Relaxed structures from a DFT study of interstitial Li at the In core of the Lomer edge dislocation in InP (F-43m)

They can include metastable forms and reference structures, such as a clean host or a free molecule. Learned potentials proposed many of the starting structures, and made any amorphous part.

The defect in the dipole's cell (In280LiP280, charge +1), relaxed in r2SCAN:
561
Lattice="20.6708 -20.9767 -2.0937 20.6722 20.9767 2.0832 0 0 16.707" pbc="T T T"
In 20.698 -18.764 -0.005
P 22.855 -17.26 -0.006
P 18.727 -17.209 -0.005
In 21.259 -12.774 -0.005
In 25.39 -12.801 -0.004
In 17.206 -12.646 -0.004
In 13.131 -12.446 -0.003
P 23.344 -11.261 -0.006
P 27.549 -11.345 -0.006
P 19.282 -11.202 -0.004
P 11.022 -11.094 -0.003
P 15.232 -11.096 -0.004
In 8.952 -6.917 -0.002
In 13.092 -6.919 -0.003
In 17.19 -6.836 -0.003
In 21.203 -6.744 -0.006
In 25.359 -6.736 -0.007
In 29.583 -6.646 -0.006
In 33.804 -6.643 -0.006
P 11.023 -5.534 -0.002
P 6.933 -5.435 -0.002
P 15.113 -5.437 -0.002
P 19.128 -5.232 -0.004
P 23.239 -5.227 -0.006
P 27.416 -5.174 -0.008
P 35.971 -5.173 -0.008
P 31.693 -5.057 -0.008
In 9.655 -1.233 -0.002
In 12.392 -1.242 0.003
In 5.713 -0.856 -0.001
In 16.334 -0.872 0.001
In 1.562 -0.77 0
In 20.485 -0.773 -0.006
In 24.691 -0.737 -0.006
In 38.698 -0.734 -0.009
In 28.97 -0.645 -0.01
In 34.418 -0.644 -0.006
P 20.228 -20.209 2.083
In 23.119 -15.785 2.083
In 19 -15.743 2.083
P 25.276 -14.311 2.082
P 21.109 -14.25 2.083
P 17.117 -14.08 2.084
In 19.296 -9.756 2.084
In 23.362 -9.759 2.082
In 27.546 -9.793 2.083
In 11.022 -9.691 2.086
In 15.217 -9.694 2.085
P 8.923 -8.322 2.087
P 13.122 -8.323 2.085
P 17.272 -8.255 2.085
P 25.451 -8.255 2.081
P 21.314 -8.22 2.083
P 29.621 -8.205 2.08
In 11.021 -4.13 2.088
In 7.064 -4.019 2.086
In 14.981 -4.024 2.087
In 18.903 -3.773 2.085
In 23.019 -3.741 2.082
In 27.265 -3.661 2.081
In 36.124 -3.659 2.081
In 31.694 -3.505 2.081
P 9.071 -2.577 2.087
P 12.975 -2.582 2.092
P 5.253 -2.284 2.089
P 16.793 -2.289 2.092
P 20.883 -2.224 2.083
P 25.048 -2.208 2.082
P 38.339 -2.206 2.079
P 29.365 -2.114 2.079
P 34.022 -2.113 2.082
In 8.484 2.003 2.097
In 13.539 2.006 2.093
In 4.2 2.177 2.09
In 17.847 2.174 2.091
In 22.02 2.211 2.084
In 26.107 2.251 2.083
In 37.282 2.252 2.079
In 29.918 2.762 2.081
In 33.47 2.762 2.08
P 11.013 3.196 2.106
P 6.449 3.611 2.09
P 15.591 3.601 2.104
P 19.86 3.716 2.087
P 23.989 3.767 2.083
P 27.811 4.074 2.081
P 35.577 4.074 2.079
P 31.694 4.475 2.08
In 8.934 8.019 2.098
In 13.103 8.034 2.112
In 17.33 8.184 2.097
In 21.46 8.205 2.085
In 25.512 8.332 2.082
In 29.586 8.531 2.081
P 11.018 9.609 2.083
P 15.167 9.633 2.083
P 19.376 9.72 2.086
P 23.436 9.777 2.082
P 27.485 9.881 2.082
In 25.528 14.144 2.082
In 17.36 14.246 2.087
In 21.515 14.237 2.084
P 23.59 15.748 2.083
P 19.479 15.753 2.084
In 20.699 -18.764 4.171
P 22.857 -17.26 4.17
P 18.727 -17.209 4.171
In 21.26 -12.774 4.171
In 25.392 -12.802 4.17
In 17.206 -12.646 4.172
In 13.131 -12.446 4.173
P 23.345 -11.262 4.17
P 27.551 -11.346 4.169
P 19.282 -11.202 4.172
P 11.022 -11.094 4.174
P 15.232 -11.097 4.173
In 8.951 -6.918 4.175
In 13.092 -6.919 4.174
In 17.189 -6.835 4.174
In 21.202 -6.743 4.171
In 25.358 -6.734 4.169
In 29.584 -6.648 4.169
In 33.804 -6.646 4.168
P 11.022 -5.536 4.176
P 6.933 -5.434 4.175
P 15.112 -5.437 4.176
P 19.127 -5.231 4.173
P 23.238 -5.226 4.17
P 27.417 -5.175 4.169
P 35.971 -5.174 4.169
P 31.693 -5.058 4.169
In 9.651 -1.228 4.175
In 12.389 -1.227 4.176
In 5.717 -0.851 4.177
In 16.321 -0.852 4.175
In 1.563 -0.769 4.177
In 20.482 -0.772 4.173
In 24.69 -0.736 4.171
In 38.698 -0.734 4.167
In 28.97 -0.644 4.167
In 34.418 -0.643 4.17
P 7.931 0.611 4.179
P 14.108 0.616 4.177
P 3.749 0.734 4.177
P 18.293 0.731 4.176
P 22.487 0.766 4.172
P 26.701 0.829 4.171
P 36.686 0.83 4.167
P 30.577 1.379 4.169
P 32.81 1.38 4.168
In 11.013 4.808 4.185
In 6.645 5.105 4.178
In 15.397 5.109 4.184
In 19.598 5.193 4.175
In 23.718 5.234 4.171
In 27.699 5.509 4.17
In 35.69 5.509 4.168
In 31.694 5.83 4.169
P 8.916 6.444 4.177
P 13.124 6.441 4.174
P 17.439 6.666 4.175
P 21.608 6.727 4.172
P 25.599 6.897 4.17
P 29.589 7.138 4.169
P 33.799 7.138 4.168
In 11.023 11.176 4.177
In 15.168 11.187 4.177
In 19.356 11.222 4.175
In 23.422 11.223 4.171
In 27.5 11.284 4.17
P 17.265 12.722 4.173
P 25.445 12.724 4.17
P 13.094 12.773 4.173
P 21.404 12.759 4.172
In 19.698 17.238 4.173
In 23.815 17.21 4.171
P 21.833 18.754 4.172
P 20.228 -20.21 6.259
In 23.119 -15.785 6.258
In 19 -15.743 6.26
P 25.276 -14.311 6.257
P 21.109 -14.25 6.259
P 17.117 -14.08 6.261
In 19.296 -9.756 6.26
In 23.362 -9.759 6.258
In 27.546 -9.793 6.255
In 11.022 -9.691 6.262
In 15.218 -9.694 6.261
P 8.922 -8.323 6.263
P 13.122 -8.324 6.261
P 17.272 -8.256 6.261
P 25.451 -8.255 6.257
P 21.314 -8.221 6.259
P 29.621 -8.205 6.257
In 11.022 -4.128 6.262
In 7.064 -4.018 6.263
In 14.979 -4.02 6.262
In 18.899 -3.768 6.26
In 23.019 -3.741 6.259
In 27.265 -3.661 6.256
In 36.124 -3.658 6.256
In 31.694 -3.505 6.256
P 9.071 -2.577 6.263
P 12.974 -2.576 6.263
P 5.253 -2.283 6.263
P 16.789 -2.282 6.262
P 20.883 -2.224 6.26
P 25.048 -2.208 6.258
P 38.339 -2.206 6.255
P 29.365 -2.114 6.255
P 34.022 -2.113 6.258
In 8.496 2.007 6.262
In 13.538 2.008 6.263
In 4.205 2.179 6.264
In 17.838 2.18 6.261
In 22.017 2.212 6.259
In 26.107 2.251 6.259
In 37.282 2.253 6.255
In 29.918 2.762 6.257
In 33.47 2.762 6.257
P 11.02 3.207 6.263
P 6.454 3.611 6.263
P 15.585 3.609 6.262
P 19.857 3.716 6.26
P 23.988 3.767 6.259
P 27.81 4.073 6.258
P 35.577 4.074 6.256
P 31.694 4.475 6.257
In 8.939 8.016 6.262
In 13.101 8.018 6.262
In 17.324 8.179 6.262
In 21.458 8.204 6.26
In 25.511 8.332 6.258
In 29.585 8.531 6.257
P 11.021 9.608 6.262
P 15.163 9.63 6.262
P 19.372 9.716 6.261
P 23.435 9.776 6.259
P 27.485 9.88 6.258
In 25.528 14.145 6.258
In 17.358 14.244 6.261
In 21.516 14.238 6.26
P 23.59 15.748 6.26
P 19.478 15.751 6.26
In 20.698 -18.764 8.348
P 22.855 -17.26 8.347
P 18.726 -17.209 8.348
In 21.259 -12.774 8.347
In 25.39 -12.801 8.343
In 17.206 -12.646 8.349
P 23.344 -11.261 8.346
P 27.549 -11.345 8.344
P 19.282 -11.202 8.349
P 15.232 -11.097 8.349
In 13.092 -6.919 8.349
In 17.189 -6.835 8.349
In 21.203 -6.743 8.347
In 25.358 -6.735 8.346
In 29.582 -6.646 8.343
In 33.804 -6.643 8.343
P 11.022 -5.536 8.349
P 15.112 -5.437 8.348
P 19.128 -5.231 8.346
P 23.238 -5.227 8.347
P 27.416 -5.174 8.345
P 35.971 -5.173 8.345
P 31.693 -5.057 8.345
In 12.389 -1.227 8.35
In 5.717 -0.851 8.35
In 16.321 -0.852 8.348
In 20.482 -0.771 8.347
In 24.691 -0.736 8.346
In 38.698 -0.734 8.343
In 28.97 -0.645 8.343
In 34.418 -0.644 8.346
P 7.931 0.611 8.346
P 14.108 0.616 8.349
P 18.293 0.731 8.345
P 22.487 0.766 8.347
P 26.702 0.828 8.347
P 36.686 0.83 8.343
P 30.577 1.379 8.345
P 32.81 1.38 8.345
In 11.013 4.809 8.339
In 6.645 5.105 8.347
In 15.397 5.108 8.341
In 19.598 5.193 8.346
In 23.718 5.234 8.347
In 27.698 5.509 8.346
In 35.69 5.509 8.344
In 31.694 5.83 8.345
P 8.915 6.445 8.348
P 17.439 6.666 8.348
P 21.608 6.727 8.348
P 25.599 6.898 8.347
P 29.589 7.138 8.346
P 33.799 7.138 8.345
In 11.023 11.176 8.348
In 15.168 11.187 8.347
In 19.356 11.222 8.347
In 23.422 11.223 8.347
In 27.499 11.284 8.346
P 25.445 12.724 8.346
P 21.404 12.759 8.348
In 19.698 17.239 8.348
In 23.816 17.21 8.348
P 21.833 18.754 8.348
In 13.131 -12.446 8.35
P 11.022 -11.094 8.351
In 8.951 -6.918 8.351
P 6.933 -5.434 8.351
In 9.652 -1.228 8.351
In 1.563 -0.769 8.352
P 3.749 0.734 8.351
P 13.124 6.441 8.351
P 17.265 12.722 8.35
P 13.094 12.773 8.351
P 20.227 -20.21 10.436
In 23.115 -15.785 10.434
In 18.998 -15.743 10.436
P 25.27 -14.307 10.433
P 21.107 -14.249 10.436
P 17.116 -14.079 10.437
In 19.296 -9.756 10.437
In 23.362 -9.76 10.434
In 27.546 -9.794 10.433
In 11.022 -9.691 10.439
In 15.218 -9.693 10.438
P 8.923 -8.322 10.44
P 13.122 -8.323 10.438
P 17.272 -8.255 10.437
P 25.451 -8.256 10.434
P 21.314 -8.221 10.435
P 29.618 -8.201 10.433
In 11.021 -4.13 10.437
In 7.064 -4.019 10.439
In 14.981 -4.024 10.437
In 18.903 -3.773 10.435
In 23.019 -3.741 10.436
In 27.265 -3.661 10.433
In 36.124 -3.658 10.433
In 31.694 -3.505 10.433
P 9.071 -2.577 10.439
P 12.975 -2.582 10.433
P 5.253 -2.283 10.438
P 16.793 -2.289 10.431
P 20.883 -2.224 10.436
P 25.048 -2.208 10.435
P 38.339 -2.206 10.432
P 29.365 -2.114 10.432
P 34.022 -2.113 10.435
In 8.483 2.003 10.428
In 13.539 2.006 10.432
In 4.2 2.177 10.439
In 17.847 2.174 10.43
In 22.02 2.211 10.434
In 26.107 2.251 10.435
In 37.281 2.252 10.432
In 29.918 2.762 10.434
In 33.47 2.762 10.434
P 11.013 3.197 10.418
P 6.449 3.611 10.435
P 15.591 3.601 10.421
P 19.861 3.716 10.434
P 23.989 3.767 10.435
P 27.811 4.074 10.435
P 35.577 4.074 10.433
P 31.694 4.475 10.434
In 8.934 8.018 10.427
In 13.102 8.034 10.412
In 17.33 8.184 10.426
In 21.46 8.205 10.434
In 25.511 8.332 10.435
In 29.585 8.531 10.434
P 11.018 9.609 10.442
P 15.167 9.633 10.441
P 19.376 9.72 10.436
P 23.436 9.777 10.435
P 27.485 9.881 10.435
In 25.528 14.144 10.435
In 17.36 14.246 10.436
In 21.515 14.237 10.436
P 23.59 15.748 10.436
P 19.479 15.752 10.437
In 20.694 -18.765 12.525
P 22.85 -17.258 12.524
P 18.725 -17.209 12.525
In 21.259 -12.774 12.525
In 25.39 -12.802 12.523
In 17.206 -12.646 12.526
In 13.131 -12.446 12.527
P 23.345 -11.261 12.523
P 27.552 -11.347 12.523
P 19.282 -11.202 12.525
P 11.022 -11.094 12.527
P 15.232 -11.096 12.526
In 8.952 -6.917 12.529
In 13.092 -6.918 12.526
In 17.19 -6.836 12.526
In 21.203 -6.744 12.524
In 25.359 -6.736 12.523
In 29.583 -6.645 12.522
In 33.804 -6.642 12.522
P 11.023 -5.534 12.527
P 6.933 -5.434 12.528
P 15.113 -5.438 12.526
P 19.128 -5.232 12.524
P 23.239 -5.227 12.524
P 27.416 -5.174 12.522
P 35.971 -5.172 12.522
P 31.693 -5.057 12.522
In 9.655 -1.233 12.528
In 12.391 -1.243 12.522
In 5.713 -0.856 12.527
In 16.335 -0.871 12.522
In 1.562 -0.77 12.529
In 20.485 -0.773 12.526
In 24.691 -0.737 12.524
In 38.698 -0.734 12.52
In 28.97 -0.645 12.52
In 34.418 -0.644 12.524
P 7.935 0.609 12.517
P 14.122 0.594 12.503
P 3.749 0.733 12.528
P 18.289 0.732 12.521
P 22.487 0.767 12.524
P 26.701 0.829 12.524
P 36.685 0.83 12.52
P 30.577 1.379 12.522
P 32.81 1.379 12.522
In 10.956 4.802 12.467
In 6.632 5.105 12.518
In 15.448 5.116 12.473
In 19.611 5.191 12.519
In 23.721 5.233 12.523
In 27.7 5.509 12.523
In 35.689 5.509 12.521
In 31.694 5.829 12.522
P 13.126 6.445 12.533
P 8.899 6.453 12.521
P 17.461 6.681 12.522
P 21.613 6.73 12.524
P 25.601 6.898 12.524
P 29.589 7.139 12.523
P 33.799 7.138 12.522
In 11.02 11.186 12.522
In 15.17 11.198 12.521
In 19.356 11.222 12.525
In 23.423 11.223 12.524
In 27.5 11.284 12.523
P 17.268 12.726 12.525
P 25.445 12.724 12.523
P 13.094 12.778 12.526
P 21.404 12.759 12.525
In 19.698 17.239 12.525
In 23.815 17.209 12.524
P 21.833 18.754 12.524
P 20.227 -20.21 14.614
In 23.115 -15.785 14.614
In 18.998 -15.743 14.614
P 25.27 -14.307 14.613
P 21.107 -14.249 14.613
P 17.116 -14.079 14.614
In 19.296 -9.756 14.614
In 23.362 -9.76 14.612
In 27.546 -9.794 14.612
In 11.022 -9.691 14.616
In 15.218 -9.693 14.615
P 8.923 -8.322 14.617
P 13.122 -8.322 14.615
P 17.273 -8.255 14.615
P 25.451 -8.256 14.611
P 21.314 -8.221 14.613
P 29.618 -8.202 14.612
In 11.023 -4.129 14.616
In 7.064 -4.021 14.617
In 14.982 -4.026 14.615
In 18.905 -3.775 14.614
In 23.021 -3.743 14.612
In 27.265 -3.661 14.611
In 36.124 -3.658 14.611
In 31.694 -3.505 14.611
P 9.071 -2.578 14.616
P 12.978 -2.579 14.616
P 5.254 -2.284 14.617
P 16.795 -2.291 14.615
P 20.884 -2.225 14.613
P 25.049 -2.208 14.612
P 38.339 -2.206 14.609
P 29.366 -2.114 14.609
P 34.022 -2.113 14.612
In 13.585 1.906 14.616
In 8.425 1.986 14.616
In 4.19 2.176 14.618
In 17.859 2.166 14.614
In 22.019 2.21 14.613
In 26.106 2.251 14.612
In 37.28 2.252 14.609
In 29.917 2.762 14.611
In 33.469 2.762 14.61
P 11.075 3.241 14.617
P 6.433 3.626 14.616
P 15.559 3.643 14.616
P 19.856 3.723 14.614
P 23.987 3.768 14.613
P 27.809 4.073 14.611
P 35.576 4.074 14.61
P 31.693 4.475 14.611
Li 13.172 4.914 14.616
In 8.937 8.015 14.616
In 13.103 8.086 14.616
In 17.329 8.183 14.615
In 21.46 8.205 14.613
In 25.512 8.332 14.612
In 29.586 8.531 14.611
P 11.007 9.623 14.615
P 15.178 9.65 14.615
P 19.375 9.719 14.614
P 23.436 9.777 14.612
P 27.485 9.881 14.612
In 25.528 14.144 14.612
In 17.36 14.247 14.615
In 21.515 14.237 14.614
P 23.59 15.748 14.613
P 19.479 15.752 14.614
P 7.935 0.608 16.716
P 14.123 0.593 16.729
P 3.749 0.733 16.707
P 18.289 0.732 16.707
P 22.487 0.767 16.702
P 26.701 0.829 16.701
P 36.685 0.83 16.697
P 30.577 1.379 16.699
P 32.81 1.379 16.699
In 6.632 5.105 16.714
In 19.611 5.191 16.709
In 23.721 5.234 16.702
In 27.7 5.509 16.7
In 35.689 5.509 16.698
In 31.694 5.829 16.699
P 13.126 6.444 16.699
P 8.899 6.453 16.711
P 17.461 6.682 16.708
P 21.613 6.73 16.702
P 25.601 6.898 16.7
P 29.59 7.139 16.699
P 33.799 7.139 16.698
In 11.02 11.186 16.709
In 15.171 11.198 16.71
In 19.357 11.222 16.704
In 23.423 11.224 16.701
In 27.5 11.284 16.7
P 17.269 12.726 16.705
P 25.445 12.724 16.7
P 13.094 12.777 16.705
P 21.404 12.759 16.702
In 19.698 17.238 16.703
In 23.815 17.209 16.702
P 21.833 18.754 16.701
In 10.955 4.803 16.766
In 15.449 5.115 16.759
